Relaxed surfaces of Mn3Mg2O8 (C2/m)

Miller indices refer to the conventional cell with roughly a = 10.1 Å, b = 5.7 Å, c = 4.8 Å, beta = 110.0°. A slab's termination, or an adsorbate's site, needn't be the most stable one. Unless it was free, the lattice is the bulk crystal's, which may come from another functional.

A (100) slab (12 Mg, 18 Mn and 48 O atoms), relaxed in r2SCAN+U:
78
Lattice="4.8288 0 0 -0.0003 11.3557 0 0 0 28.1646" pbc="T T F"
Mg 3.232 0.001 7.823
Mg 3.232 5.679 7.823
O 0.251 0.002 8.159
O 2.367 1.588 8.234
O 2.367 4.092 8.234
O 0.251 5.679 8.159
O 2.367 7.266 8.234
O 2.367 9.77 8.234
O 4.81 2.84 8.305
O 4.81 8.518 8.305
Mn 0.839 1.391 9.266
Mn 3.238 2.84 9.294
Mn 0.839 4.29 9.266
Mn 0.839 7.069 9.266
Mn 3.238 8.518 9.294
Mn 0.839 9.968 9.266
O 1.561 0.002 10.274
O 1.587 2.84 10.3
O 1.56 5.679 10.274
O 1.587 8.518 10.3
O 4.112 1.524 10.357
O 4.112 4.157 10.357
O 4.111 7.202 10.357
O 4.111 9.834 10.357
Mg 3.237 0.001 11.433
Mg 3.237 5.679 11.433
Mg 0 2.839 11.942
Mg 0 8.517 11.942
O 3.956 1.29 12.996
O 3.956 4.388 12.996
O 3.955 6.968 12.996
O 3.955 10.066 12.996
O 1.618 0 13.085
O 1.708 2.839 13.055
O 1.618 5.678 13.085
O 1.708 8.517 13.055
Mn 0 0 14.082
Mn 2.414 1.482 14.083
Mn 2.414 4.196 14.082
Mn 0 5.678 14.082
Mn 2.414 7.16 14.083
Mn 2.414 9.874 14.082
O 3.211 0 15.08
O 3.121 2.839 15.109
O 3.21 5.678 15.08
O 3.12 8.517 15.109
O 0.873 1.29 15.169
O 0.873 4.388 15.169
O 0.873 6.967 15.169
O 0.873 10.066 15.169
Mg 4.828 2.839 16.222
Mg 4.828 8.516 16.222
Mg 1.592 5.677 16.732
Mg 1.592 11.354 16.732
O 0.717 1.521 17.808
O 0.717 4.154 17.808
O 0.717 7.199 17.808
O 0.717 9.832 17.808
O 3.241 2.837 17.865
O 3.268 5.676 17.891
O 3.241 8.515 17.865
O 3.268 11.354 17.891
Mn 3.989 1.388 18.899
Mn 1.591 2.837 18.871
Mn 3.989 4.287 18.899
Mn 3.989 7.066 18.899
Mn 1.591 8.515 18.871
Mn 3.989 9.965 18.899
O 2.462 1.586 19.931
O 0.019 2.838 19.859
O 2.461 4.09 19.931
O 2.462 7.263 19.931
O 0.019 8.515 19.859
O 2.461 9.767 19.931
O 4.577 5.676 20.006
O 4.577 11.354 20.006
Mg 1.597 5.676 20.342
Mg 1.597 11.354 20.342
